Relaxed structures: amorphous SiO2/HfO2 with an oxide layer of 75% Ti and 25% Ba

Each slab has the added oxide between SiO2 below and HfO2 above. Learned potentials melted, quenched and relaxed it. DFT then relaxed only its middle, for up to 12 steps.

A slab (Ba2Hf24O110Si24Ti6), relaxed in r2SCAN:
166
Lattice="10.5 0 0 0 10.5 0 0 0 29" pbc="T T F"
O 6.755 5.609 5.314
O 3.919 6.022 5.304
O 9.316 6.219 5.321
O 10.026 8.776 5.32
O 8.464 3.611 5.488
O 1.366 6.71 5.487
O 8.96 0.891 5.703
Si 8.218 5.173 5.887
Si 10.4 7.28 5.888
O 2.693 2.35 6.001
Si 5.292 5.45 5.987
O 5.055 3.831 6.055
O 0.951 0.298 6.168
Si 9.948 10.167 6.171
Si 2.692 6.386 6.338
Si 8.991 2.382 6.407
O 4.995 1.237 6.695
Si 4.161 2.634 6.673
O 0.071 2.704 6.68
Si 1.38 1.749 6.766
O 3.12 7.67 7.232
O 5.299 9.043 7.307
O 2.547 5.173 7.431
O 5.401 6.365 7.354
O 8.339 5.241 7.506
O 10.437 7.407 7.519
O 9.418 9.768 7.669
Si 5.199 0.071 7.822
O 8.08 2.36 7.761
Si 4.609 7.704 7.89
O 3.86 3.095 8.195
O 1.715 1.569 8.33
O 6.625 0.3 8.529
Si 9.597 8.398 8.519
O 3.906 0.121 8.8
Si 3.162 4.442 8.759
O 8.208 7.57 8.788
Si 8.342 5.941 8.947
Si 7.64 1.465 9.064
O 1.8 9.404 9.131
Si 2.421 0.415 9.254
O 4.894 7.642 9.458
O 4.269 5.181 9.658
O 6.911 5.658 9.738
O 9.017 0.893 9.761
O 1.984 4.002 9.763
O 9.606 5.458 9.787
O 10.13 8.678 10.01
Si 5.425 6.224 10.086
O 6.947 2.3 10.292
Si 1.219 8.466 10.321
O 1.269 6.852 10.383
O 2.376 0.846 10.819
O 0.217 2.525 10.978
Si 10.476 6.055 11.019
Si 9.705 1.293 11.168
Si 1.402 3.592 11.2
O 5.319 6.601 11.637
O 1.87 8.942 11.716
O 0.614 4.85 11.835
Si 6.975 2.05 11.937
O 0.093 0.187 11.951
O 9.472 6.836 12.03
Si 1.74 0.028 12.102
O 8.526 1.525 12.245
O 2.568 3.277 12.306
O 5.895 1.091 12.536
O 7.028 3.47 12.783
Si 5.139 6.37 13.197
O 3.989 5.239 13.424
Ti 8.442 6.733 13.538
O 2.159 0.401 13.566
O 6.686 5.941 13.648
Si 2.849 4.084 13.7
O 4.759 7.684 14.057
O 1.393 4.477 14.284
Ti 7.463 4.018 14.441
Ba 4.543 0.766 14.531
O 8.989 5.378 14.516
O 8.888 8.105 14.599
Ba 10.024 0.621 14.685
O 3.624 3.268 14.892
O 8.953 3.067 14.971
Ti 0.031 4.136 15.474
O 6.178 3.358 15.587
O 0.503 6.222 15.83
O 0.818 2.57 15.924
O 3.385 5.967 16.022
Ti 4.495 4.434 16.126
O 5.856 5.96 16.143
Hf 4.743 7.649 16.059
Ti 9.927 7.645 16.134
O 0.41 9.187 16.129
O 5.87 9.399 16.166
O 8.524 7.2 17.338
O 3.097 8.116 17.322
Hf 1.839 5.982 17.403
O 7.76 0.789 17.543
O 2.879 4.046 17.456
O 2.597 0.743 17.613
O 0.283 4.385 17.563
O 5.319 0.932 17.731
O 7.93 4.245 17.727
O 0.078 0.756 17.814
O 5.358 4.203 17.835
Hf 1.385 2.442 17.912
Ti 6.456 9.839 17.861
O 0.55 7.593 17.984
O 5.703 7.771 17.989
Hf 1.381 9.571 17.956
Hf 6.744 2.532 18.059
Hf 6.788 5.948 18.088
O 8.077 9.33 19.006
O 2.942 6.087 19.144
Hf 9.144 0.617 19.19
Hf 3.944 0.777 19.236
Hf 9.398 4.296 19.236
Hf 9.411 7.618 19.249
Hf 3.964 4.237 19.319
Hf 4.078 7.84 19.262
O 8.152 2.432 19.469
O 2.847 2.516 19.472
O 2.843 9.478 19.489
O 0.184 2.631 19.614
O 8.12 6.034 19.59
O 5.394 9.649 19.59
O 5.42 2.54 19.705
O 5.408 5.934 19.707
O 0.084 9.491 19.662
O 0.121 5.904 19.761
O 4.238 0.752 21.356
O 9.488 0.757 21.354
O 4.242 4.253 21.356
O 9.491 4.258 21.355
O 4.244 7.758 21.359
O 9.495 7.75 21.357
O 1.513 0.751 21.549
O 6.762 0.753 21.553
O 1.517 4.253 21.552
O 6.766 4.254 21.55
O 1.521 7.752 21.55
O 6.769 7.751 21.552
Hf 0.399 2.503 21.837
Hf 5.648 2.503 21.84
Hf 0.401 6.003 21.84
Hf 5.652 6.002 21.841
Hf 0.401 9.5 21.837
Hf 5.649 9.501 21.841
Hf 2.984 0.751 22.939
Hf 8.233 0.753 22.938
Hf 2.984 4.25 22.94
Hf 8.236 4.253 22.94
Hf 2.987 7.751 22.942
Hf 8.238 7.751 22.94
O 4.275 2.502 23.308
O 9.526 2.505 23.306
O 4.279 6 23.309
O 9.53 6.002 23.312
O 4.279 9.503 23.314
O 9.528 9.504 23.305
O 1.835 2.5 23.366
O 7.085 2.504 23.367
O 1.838 6.002 23.37
O 7.089 6.002 23.369
O 1.837 9.5 23.366
O 7.088 9.501 23.367

A slab (Ba2Hf24O110Si24Ti6), relaxed in r2SCAN:
166
Lattice="10.5 0 0 0 10.5 0 0 0 29" pbc="T T F"
O 9.346 1.275 5.348
O 10.116 6.56 5.334
O 10.09 9.16 5.264
O 9.196 4.045 5.48
O 2.081 8.043 5.574
Si 0.441 7.893 5.845
O 7.469 5.895 6.014
Si 9.2 10.285 6.04
Si 9.087 5.543 6.125
O 7.614 9.796 6.136
O 4.703 9.292 6.164
O 5.853 1.203 6.33
Si 9.341 2.633 6.269
O 4.55 5.86 6.321
Si 3.198 8.731 6.646
Si 6.062 10.117 6.676
O 5.995 3.833 6.791
Si 6.083 5.442 6.787
O 8.076 2.392 7.249
O 0.166 2.857 7.171
O 2.293 9.936 7.24
Si 6.465 2.39 7.273
O 10.027 10.475 7.445
Si 3.392 6.002 7.522
O 0.282 7.858 7.487
O 1.754 5.787 7.588
O 9.614 5.577 7.702
O 3.493 7.612 7.798
Si 1.002 10.329 8.14
O 6.267 6.156 8.23
Si 0.398 6.431 8.297
O 6.15 9.936 8.292
O 3.85 4.76 8.492
O 1.461 1.271 8.721
Si 0.568 2.601 8.713
O 6.029 2.026 8.791
O 1.325 3.88 9.283
Si 6.251 0.562 9.503
O 9.71 2.264 9.494
O 0.868 9.479 9.476
Si 2.806 4.343 9.712
Si 6.52 5.84 9.837
O 0.472 6.653 9.853
O 7.733 0.582 10.224
O 7.259 4.393 10.162
O 5.093 0.277 10.612
O 2.72 5.682 10.608
O 7.357 7.021 10.587
Si 9.081 1.391 10.678
O 3.268 3.171 10.731
O 5.202 5.778 10.751
Si 1.088 10.046 10.97
O 2.419 0.456 11.193
O 10.226 0.42 11.347
Si 0.561 7.236 11.405
O 9.561 7.86 11.543
Si 7.86 3.997 11.638
O 8.674 2.58 11.721
Si 3.909 5.855 11.692
O 1.398 8.636 11.692
Si 3.948 0.443 11.76
Si 8.319 6.936 11.904
O 8.69 5.336 12.089
Si 3.308 3.141 12.376
O 3.775 7.242 12.427
O 0.908 6.165 12.488
O 4.21 1.816 12.604
O 3.879 4.617 12.767
O 6.849 3.781 12.882
O 3.987 9.78 12.866
O 1.961 2.95 13.308
O 7.872 7.516 13.369
Si 3.572 8.382 13.534
O 2.098 8.35 14.249
Ti 7.315 4.392 14.559
O 0.837 0.416 14.691
O 4.659 8.093 14.681
Ba 1.047 5.589 14.783
Ti 1.565 2.116 14.929
O 5.97 5.441 14.856
O 5.748 0.439 15.06
O 8.726 5.564 15.068
Ti 8.424 7.359 15.132
Ba 8.298 0.658 15.2
Ti 1.277 9.388 15.522
O 10.083 8.323 15.637
O 0.223 3.018 15.678
O 7.135 3.05 15.728
Ti 4.883 6.616 15.688
O 3.21 2.118 15.777
O 3.324 5.997 15.839
O 7.003 8.131 15.879
Ti 4.481 0.551 16.122
O 3.06 9.672 16.248
O 0.911 9.912 17.417
O 5.082 1.809 17.492
O 8.631 1.828 17.536
O 5.086 4.343 17.64
O 1.584 4.453 17.627
O 8.568 7.091 17.584
O 5.064 7.193 17.55
O 1.545 7.396 17.62
O 5.155 9.751 17.631
O 1.54 1.944 17.699
O 8.579 4.35 17.698
O 8.486 9.667 17.665
Hf 6.88 3.127 17.801
Hf 3.282 3.079 17.889
Hf 10.321 3.096 17.878
Hf 3.349 8.34 17.907
Hf 6.87 8.341 17.927
Hf 10.186 8.326 17.973
Hf 1.463 0.517 19.123
Hf 1.567 5.779 19.137
Hf 5.127 0.544 19.214
Hf 8.562 0.525 19.169
Hf 5.072 5.67 19.166
Hf 8.56 5.704 19.165
O 3.344 1.603 19.326
O 6.818 1.667 19.315
O 3.349 6.832 19.343
O 6.786 6.856 19.346
O 10.275 1.651 19.426
O 10.305 6.849 19.402
O 3.177 9.569 19.478
O 3.309 4.31 19.588
O 6.805 4.335 19.589
O 10.334 4.336 19.584
O 6.784 9.612 19.631
O 10.265 9.581 19.635
O 1.537 0.224 21.275
O 5.049 0.219 21.279
O 8.549 0.224 21.277
O 1.532 5.472 21.272
O 5.048 5.469 21.274
O 8.536 5.474 21.275
O 1.538 2.948 21.466
O 5.04 2.943 21.463
O 8.538 2.947 21.468
O 1.543 8.199 21.461
O 5.045 8.196 21.467
O 8.544 8.197 21.472
Hf 3.289 4.062 21.753
Hf 6.789 4.066 21.758
Hf 10.287 4.067 21.756
Hf 3.294 9.315 21.758
Hf 6.796 9.314 21.761
Hf 10.293 9.319 21.759
Hf 1.538 1.482 22.857
Hf 5.041 1.481 22.858
Hf 8.541 1.481 22.858
Hf 1.54 6.732 22.852
Hf 5.043 6.729 22.855
Hf 8.542 6.729 22.859
O 3.291 0.19 23.226
O 6.797 0.191 23.23
O 10.294 0.19 23.232
O 3.29 5.439 23.218
O 6.791 5.439 23.231
O 10.287 5.44 23.227
O 3.29 2.631 23.283
O 6.787 2.632 23.287
O 10.288 2.633 23.285
O 3.291 7.879 23.284
O 6.791 7.881 23.289
O 10.296 7.882 23.285

A slab (Ba2Hf24O110Si24Ti6), relaxed in r2SCAN:
166
Lattice="10.5 0 0 0 10.5 0 0 0 29" pbc="T T F"
O 8.869 8.301 5.254
O 10.175 5.834 5.376
O 0.759 0.532 5.512
O 6.502 7.397 5.502
O 6.655 10.052 5.504
O 6.299 2.237 5.641
O 0.396 3.266 5.557
O 8.28 4 5.656
O 0.887 8.255 5.816
Si 10.03 7.358 5.942
Si 7.415 8.677 5.899
Si 9.808 4.388 6.05
O 5.803 4.938 6.053
Si 6.811 3.659 6.247
Si 0.844 1.93 6.362
Si 6.358 0.833 6.486
Si 0.954 9.727 6.497
Si 6.037 6.415 6.697
O 2.39 1.992 6.925
O 4.859 0.7 7.202
O 2.43 9.941 7.166
O 4.779 7.23 7.339
O 7.738 0.859 7.384
O 9.678 7.114 7.505
O 7.6 8.695 7.541
O 10.159 9.803 7.519
Si 3.263 0.778 7.636
O 10.222 1.77 7.562
O 9.866 4.404 7.665
O 6.827 3.411 7.844
O 7.197 6.24 7.855
Si 9.21 0.554 8.031
Si 8.287 7.394 8.274
O 2.878 5.903 8.406
O 4.265 3.652 8.663
Si 3.914 7.117 8.682
O 1.543 3.747 9.015
Si 5.809 3.339 9.067
Si 0.052 4.399 9.111
Si 2.966 4.473 9.186
O 3.151 0.892 9.276
O 3.079 8.355 9.261
O 9.046 0.593 9.649
O 5.993 1.886 9.745
O 0.201 5.876 9.733
O 8.691 7.62 9.803
O 4.878 6.677 9.929
O 6.237 4.434 10.15
O 9.607 3.633 10.159
Si 10.076 7.129 10.532
O 0.794 8.184 10.526
Si 2.375 8.292 10.735
O 3.256 4.756 10.768
Si 3.069 0.703 10.899
Si 4.162 6.016 11.242
Si 8.809 0.711 11.258
Si 5.966 1.453 11.31
O 2.64 9.709 11.401
O 7.212 0.44 11.566
O 4.553 0.749 11.569
O 1.961 1.519 11.726
Si 9.26 3.702 11.742
O 3.127 7.197 11.728
Si 6.354 4.328 11.754
O 9.006 2.145 12.046
O 7.904 4.553 12.041
O 9.65 6.84 12.023
O 9.889 10.319 12.036
O 6.002 2.811 12.214
O 5.294 5.476 12.293
O 10.334 4.433 12.697
Ti 0.932 0.394 12.932
Si 9.946 5.913 13.324
O 1.381 9.4 13.827
O 0.636 6.638 14.143
O 8.622 5.906 14.208
O 0.538 1.401 14.368
O 8.819 8.904 14.412
Ba 4.302 8.849 14.625
Ti 10.391 8.5 14.842
O 5.766 0.614 14.996
O 4.408 3.329 15.085
Ba 8.335 1.05 15.317
O 5.885 6.756 15.271
O 3.075 0.706 15.701
O 2.879 5.979 15.691
Hf 4.713 5.178 15.845
Ti 4.68 1.723 15.852
Hf 7.771 6.211 15.925
O 6.811 4.459 16.04
O 10.393 4.508 15.999
Ti 1.318 0.989 16.11
Ti 0.992 5.893 16.09
O 0.031 10.023 16.091
O 10.175 7.353 16.352
O 0.951 2.336 17.228
O 5.485 2.351 17.424
O 7.764 7.597 17.48
O 8.51 2.631 17.662
O 5.031 5.107 17.799
O 8.547 5.176 17.802
O 4.842 7.898 17.809
O 1.643 7.971 17.85
O 8.388 10.241 17.84
O 1.204 5.205 17.869
O 4.91 10.382 17.854
O 1.635 10.49 17.891
Ti 10.168 3.972 18.019
Hf 10.36 9.222 18.027
Hf 6.804 3.859 18.067
Hf 6.582 9.076 18.289
Hf 3.256 9.119 18.4
O 3.246 2.429 19.174
Hf 8.481 1.305 19.284
Hf 4.95 1.399 19.292
Hf 1.538 1.509 19.319
Hf 8.39 6.56 19.342
O 10.046 7.732 19.327
O 10.283 2.624 19.419
Hf 4.849 6.441 19.364
Hf 1.496 6.506 19.391
O 6.745 2.473 19.585
O 10.234 0.007 19.683
O 6.712 5.19 19.731
O 6.651 7.748 19.744
O 10.141 5.207 19.771
O 3.158 5.314 19.832
O 3.23 7.769 19.812
O 6.722 10.473 19.788
O 3.227 0.002 19.863
O 1.442 1.137 21.448
O 4.946 1.132 21.447
O 8.451 1.136 21.451
O 1.446 6.387 21.46
O 4.948 6.382 21.457
O 8.454 6.385 21.456
O 4.946 3.856 21.645
O 1.45 9.107 21.648
O 4.951 9.105 21.642
O 8.454 9.107 21.645
O 1.449 3.86 21.656
O 8.451 3.859 21.651
Hf 3.199 4.974 21.943
Hf 6.699 4.973 21.937
Hf 10.2 4.976 21.944
Hf 3.201 10.222 21.927
Hf 6.702 10.223 21.931
Hf 10.201 10.226 21.934
Hf 1.448 2.385 23.038
Hf 4.947 2.385 23.033
Hf 8.448 2.387 23.038
Hf 1.451 7.641 23.043
Hf 4.952 7.639 23.037
Hf 8.453 7.639 23.038
O 3.196 1.091 23.399
O 6.698 1.092 23.404
O 10.198 1.094 23.408
O 3.201 6.346 23.414
O 6.703 6.343 23.408
O 10.2 6.346 23.418
O 3.2 3.533 23.47
O 6.695 3.533 23.46
O 10.198 3.536 23.47
O 3.204 8.788 23.461
O 6.702 8.785 23.459
O 10.202 8.79 23.465

A slab (Ba2Hf24O110Si24Ti6), relaxed in r2SCAN:
166
Lattice="10.5 0 0 0 10.5 0 0 0 29" pbc="T T F"
O 4.819 0.511 5.212
O 2.461 5.691 5.375
O 5.513 8.206 5.364
O 2.208 0.648 5.54
O 7.657 6.452 5.517
O 1.726 8.403 5.479
O 7.354 10.024 5.48
O 10.147 10.12 5.452
O 3.628 3.132 5.566
O 5.112 5.533 5.552
O 10.402 6.494 5.746
Si 5.764 9.775 5.807
Si 3.611 1.467 5.888
Si 3.704 4.766 5.978
Si 6.106 6.777 5.955
Si 1.471 6.856 6.013
Si 1.202 9.896 5.958
Si 8.765 9.824 6.296
Si 8.962 6.721 6.487
O 8.879 8.307 6.892
O 5.441 9.821 7.414
O 8.666 0.412 7.486
O 3.866 1.414 7.489
O 8.414 3.063 7.634
O 3.632 4.993 7.599
O 1.766 6.825 7.622
O 6.324 6.992 7.561
O 1.096 9.805 7.563
O 8.94 5.704 7.767
Si 5.03 0.634 8.306
Si 7.987 1.631 8.283
O 6.371 1.542 8.356
Si 3.048 6.274 8.444
Si 8.961 4.293 8.564
O 4.09 7.516 8.642
O 0.288 1.402 8.845
O 0.04 3.918 8.924
Si 5.648 7.201 8.963
Si 0.697 10.347 9.011
Si 0.758 2.704 9.677
O 4.716 10.475 9.727
O 2.386 2.629 9.817
O 5.686 5.797 9.756
O 6.512 8.274 9.806
O 9.972 9.592 9.763
O 8.085 1.972 9.948
O 2.654 5.684 9.919
O 8.247 4.508 9.987
O 1.961 10.242 10.019
Si 7.695 3.289 10.916
O 0.307 2.638 11.237
Si 4.768 10.35 11.332
Si 5.776 5.551 11.353
Si 6.962 8.276 11.364
Si 9.773 9.535 11.39
Ti 2.918 2.291 11.534
O 6.308 4.004 11.474
Si 2.778 5.496 11.543
O 8.512 8.573 11.637
Si 2.017 9.974 11.628
O 4.541 1.395 11.77
O 3.524 9.41 11.89
O 9.485 0.48 12.027
O 4.314 5.838 11.977
O 6.658 6.798 11.977
O 0.732 9.076 11.992
O 6.061 9.543 11.963
O 2.691 3.949 12.15
O 1.621 6.35 12.231
O 8.44 2.886 12.292
O 1.974 0.923 12.386
Si 9.836 2.01 12.401
O 9.851 4.949 13.617
Ti 0.574 6.2 13.783
O 10.324 2.291 13.891
O 10.058 7.73 14.074
O 4.631 2.764 14.532
Ti 8.967 3.606 14.711
O 1.92 5.625 14.909
Ba 5.481 9.102 14.935
O 7.225 4.389 14.954
O 7.554 7.311 15.096
O 8.396 9.688 15.147
O 7.87 2.071 15.151
Si 8.951 8.152 15.204
Ba 2.074 2.794 15.32
Ti 5.94 2.76 15.606
O 4.829 6.823 15.721
O 5.747 0.843 16.02
O 9.97 3.972 16.116
Hf 6.574 5.869 16.111
Hf 3.181 5.948 16.494
O 9.761 7.672 16.544
Hf 7.856 0.596 16.568
O 5.222 4.314 16.666
O 2.07 4.49 17.506
O 2.029 7.133 17.46
O 6.669 9.704 17.728
O 9.065 9.918 17.717
O 9.216 2.047 17.787
O 6.721 2.101 17.825
O 7.47 5.855 17.824
O 1.262 2.072 17.919
O 3.921 9.504 17.875
Ti 0.265 7.686 18.027
O 4.145 2.414 18.056
Hf 0.021 3.831 18.082
O 1.087 9.432 18.088
Hf 5.175 0.552 18.267
O 4.146 5.847 18.425
Hf 10.442 0.572 18.56
Ti 4.993 4.092 18.646
O 0.013 5.851 18.588
Hf 2.316 5.633 19.378
O 9.365 7.897 19.393
Hf 7.823 9.343 19.425
Hf 2.644 9.404 19.393
Hf 2.667 2.276 19.493
Hf 7.863 2.32 19.48
O 8.978 4.031 19.458
Hf 8.373 6.096 19.548
O 3.81 0.596 19.816
O 6.492 0.534 19.929
O 1.196 3.903 19.922
O 6.383 3.908 19.864
O 3.683 4.019 19.93
O 1.69 7.555 19.924
O 1.369 0.544 20.008
O 9.051 0.61 19.978
O 6.887 7.566 19.957
O 2.498 2.287 21.592
O 7.75 2.288 21.61
O 2.493 5.786 21.591
O 7.745 5.791 21.609
O 2.499 9.3 21.593
O 7.754 9.297 21.61
O 5.224 2.289 21.802
O 10.468 2.287 21.796
O 5.22 5.791 21.796
O 10.465 5.786 21.792
O 5.225 9.292 21.801
O 10.471 9.289 21.797
Hf 1.085 0.539 22.078
Hf 6.34 0.54 22.095
Hf 1.081 4.037 22.075
Hf 6.336 4.04 22.092
Hf 1.08 7.538 22.074
Hf 6.335 7.54 22.093
Hf 3.745 2.289 23.182
Hf 9.002 2.285 23.192
Hf 3.744 5.789 23.18
Hf 8.999 5.785 23.191
Hf 3.748 9.292 23.18
Hf 9.004 9.287 23.193
O 2.451 4.04 23.549
O 2.451 7.541 23.543
O 2.454 0.544 23.553
O 4.894 0.539 23.614
O 7.708 0.54 23.571
O 10.152 0.536 23.613
O 4.89 4.042 23.61
O 7.704 4.038 23.566
O 10.147 4.036 23.61
O 4.89 7.54 23.611
O 7.705 7.54 23.566
O 10.147 7.534 23.608

A slab (Ba2Hf24O110Si24Ti6), relaxed in r2SCAN:
166
Lattice="10.5 0 0 0 10.5 0 0 0 29" pbc="T T F"
O 3.032 5.545 5.305
O 1.016 7.548 5.339
O 3.666 2.724 5.382
O 10.329 9.98 5.53
O 8.821 7.913 5.606
O 6.169 8.656 5.73
O 4.324 0.111 5.766
O 1.853 0.997 5.913
O 9.912 2.078 6.026
O 6.963 6.157 5.97
Si 2.386 6.914 5.987
O 3.54 8.05 5.967
Si 10.304 8.427 6.008
Si 3.625 4.202 6.071
Si 3.38 1.358 6.233
Si 0.332 0.782 6.348
Si 7.364 7.682 6.273
Si 4.714 9.126 6.311
O 5.187 4.408 6.439
O 7.902 3.769 6.458
O 10.488 4.592 6.75
Si 6.7 4.818 6.816
Si 9.413 3.357 6.894
O 2.556 3.998 7.295
O 1.871 6.428 7.471
O 10.494 8.426 7.638
Si 1.29 4.928 7.706
O 3.558 1.579 7.84
O 7.48 7.823 7.873
O 4.841 9.188 7.912
O 0.295 0.471 7.952
O 6.757 5.049 8.427
O 9.469 2.91 8.454
Si 10.331 9.633 8.728
O 4.701 6.502 8.826
O 4.723 3.605 9.054
Si 4.847 8.11 9.126
O 8.717 9.713 9.154
Si 3.919 2.227 9.27
O 1.1 4.675 9.274
Si 7.736 8.425 9.314
Si 5.434 5.082 9.36
O 2.56 2.547 10.038
O 3.543 8.532 9.989
O 6.227 8.485 9.97
Si 9.273 3.135 10.072
O 8.509 7.282 10.103
O 0.563 9.265 10.121
O 4.753 1.218 10.225
O 9.026 4.725 10.348
Si 1.491 3.64 10.479
O 0.172 2.753 10.777
O 8.172 2.261 10.855
O 5.85 5.388 10.882
Si 9.248 6.158 10.972
O 0.267 6.745 11.116
Si 0.516 8.325 11.45
Si 3.504 8.621 11.584
Si 4.911 0.93 11.821
O 1.922 4.476 11.777
O 1.971 8.558 12.143
O 4.207 9.973 12.141
O 6.48 0.903 12.207
O 4.388 7.451 12.25
Ti 6.087 6.629 12.261
Si 7.638 2.041 12.411
O 8.498 6.328 12.425
O 9.795 8.7 12.49
O 4.11 1.93 12.779
O 7.048 8.251 12.903
O 7.129 3.449 13.044
Si 8.579 7.822 13.172
O 9.963 4.245 13.416
Ti 1.22 4.348 13.471
O 8.711 1.678 13.615
O 5.868 5.884 13.764
O 2.009 2.846 14.147
O 1.495 5.888 14.442
Ti 3.797 2.321 14.575
Hf 8.46 3.561 14.564
Ba 4.64 8.718 14.638
O 8.964 7.637 14.743
O 5.316 0.811 15.02
O 4.846 3.681 15.044
O 7.618 5.468 15.548
O 4.077 6.293 15.541
Ba 0.65 0.964 15.579
Ti 5.475 5.268 15.572
O 10.004 3.212 15.928
Si 7.984 7.032 15.909
O 6.617 7.921 15.938
Ti 2.17 6.136 16.071
O 3.125 1.774 16.214
O 7.287 2.642 16.192
Ti 6.304 1.109 16.424
O 2.404 7.941 16.449
O 2.681 4.497 16.686
O 7.596 10.489 17.403
O 0.748 5.728 17.518
O 8.439 7.394 17.451
O 5.467 4.766 17.56
O 5.321 2.123 17.724
O 4.995 9.998 17.666
O 1.803 10.183 17.727
Hf 3.386 3.099 17.796
Hf 10.328 3.823 17.763
O 8.505 4.795 17.936
O 4.937 7.494 17.917
Hf 6.649 8.554 17.988
Hf 3.266 8.763 18.055
O 1.312 2.478 18.212
Hf 7.049 3.403 18.281
O 8.97 2.348 18.463
Hf 8.412 0.645 19.3
Hf 1.623 0.757 19.324
Hf 4.967 5.941 19.259
Hf 8.593 6.226 19.348
O 2.966 7.231 19.334
Hf 5.075 0.751 19.377
Hf 1.254 6.216 19.43
O 3.418 1.874 19.469
O 6.826 7.177 19.489
O 3.385 4.621 19.564
O 6.781 1.899 19.683
O 10.21 7.353 19.654
O 10.251 10.436 19.707
O 6.674 4.657 19.832
O 10.338 4.66 19.798
O 6.763 9.814 19.76
O 3.313 9.905 19.827
O 5.02 0.557 21.448
O 5.019 5.802 21.45
O 1.513 0.555 21.453
O 8.523 0.552 21.457
O 1.51 5.803 21.454
O 8.515 5.802 21.453
O 1.514 3.278 21.642
O 5.017 3.281 21.643
O 8.514 3.274 21.643
O 1.518 8.531 21.645
O 5.022 8.533 21.633
O 8.524 8.527 21.645
Hf 3.264 4.399 21.935
Hf 6.768 4.399 21.937
Hf 10.263 4.397 21.935
Hf 3.271 9.65 21.931
Hf 6.774 9.65 21.932
Hf 10.271 9.65 21.943
Hf 1.516 1.814 23.034
Hf 5.018 1.815 23.032
Hf 8.516 1.813 23.038
Hf 1.515 7.064 23.034
Hf 5.018 7.067 23.027
Hf 8.517 7.062 23.035
O 3.272 0.526 23.399
O 6.768 0.526 23.401
O 10.271 0.525 23.414
O 3.265 5.778 23.399
O 6.768 5.777 23.406
O 10.265 5.773 23.406
O 3.265 2.967 23.462
O 6.766 2.968 23.467
O 10.264 2.966 23.463
O 3.271 8.217 23.456
O 6.766 8.218 23.457
O 10.268 8.215 23.47
